Relaxed structures: In0.125Al0.0625Ga0.8125As/Al0.4375Ga0.5625As0.75Sb0.25 on GaAs(001)

Each layer is strained to the substrate's lattice, and an alloy is one quasirandom cell.

A superlattice of the two layers (Al12As42Ga33In3Sb6), relaxed in r2SCAN:
96
Lattice="7.9917 0 0 0 7.9917 0 0 0 34.9517" pbc="T T T"
Ga 7.99 4 0.678
In 7.969 7.975 0.72
Ga 4.023 0.072 0.829
Ga 3.992 3.922 0.78
As 1.971 3.983 2.171
As 6.015 3.981 2.161
As 2.061 0.015 2.265
As 5.933 0.025 2.299
Ga 2.01 5.978 3.622
Ga 5.983 5.969 3.6
Al 1.987 2.018 3.651
Ga 6.006 2.034 3.668
As 4.016 5.977 5.031
As 7.972 5.991 5.018
As 0.004 2.006 5.089
As 3.993 2.017 5.064
Ga 4.014 4.013 6.462
Ga 7.97 4.024 6.477
Ga 4.017 7.977 6.457
Ga 7.971 7.969 6.473
As 2.011 4.088 7.822
As 2.003 7.901 7.843
As 5.99 0.001 7.934
As 5.975 4.001 7.914
In 2.021 2.013 9.348
Ga 2.022 5.977 9.336
Ga 5.975 2.016 9.358
Ga 5.98 5.983 9.35
As 0.01 5.905 10.722
As 7.903 2.098 10.821
As 3.997 5.992 10.805
As 4.086 1.999 10.906
Ga 4.014 4.023 12.282
Ga 7.974 4.028 12.284
In 0.007 7.97 12.274
Ga 4.009 7.964 12.273
As 2.002 4.003 13.702
As 5.989 4.029 13.734
As 2.103 7.99 13.788
As 5.906 7.97 13.771
Ga 5.96 1.994 15.125
Al 2.028 2.017 15.155
Ga 2.019 5.979 15.175
Ga 5.978 6.009 15.181
As 7.975 1.986 16.513
As 4.009 2.005 16.607
As 4.009 5.993 16.62
As 7.984 6.017 16.575
Al 7.898 3.977 17.921
Ga 7.988 0.033 18.001
Al 4.099 3.999 18.009
Ga 3.999 -0.001 18.051
As 1.975 0.031 19.461
As 6.016 0.014 19.459
Sb 1.971 3.983 19.479
As 6.03 3.983 19.478
Ga 6.001 1.989 20.927
Ga 6.08 6.003 20.871
Ga 1.89 6.097 20.942
Al 1.992 1.903 21.02
As 4.016 1.978 22.389
As 7.971 1.987 22.39
Sb 4.003 6.01 22.417
As 7.965 6.01 22.43
Ga 7.967 0.029 23.839
Al 7.983 3.97 23.829
Ga 4.015 0.106 23.926
Ga 4 3.888 23.902
As 1.974 0.061 25.286
As 6.015 0.061 25.299
As 1.975 3.927 25.292
As 6.012 3.941 25.305
Al 1.993 5.995 26.597
Ga 5.999 6.017 26.614
Al 1.982 1.988 26.818
Al 6.007 1.979 26.805
As 4.008 1.953 28.231
As 7.978 1.971 28.243
Sb 4.002 6.009 28.232
Sb 7.985 6.004 28.255
Al 4.107 3.876 29.703
Al 7.892 3.866 29.736
Ga 3.997 0.073 29.823
Ga 7.988 0.101 29.812
Sb 2.018 3.945 31.225
As 5.986 3.929 31.236
As 1.985 0.071 31.26
As 6.003 0.05 31.256
Ga 6.047 5.979 32.595
Ga 1.929 6.077 32.667
Al 2.022 1.927 32.846
Ga 5.972 2 32.758
As 7.967 5.92 34.094
As 7.975 2.066 34.154
Sb 4.008 6.016 34.204
As 4.014 1.974 34.266
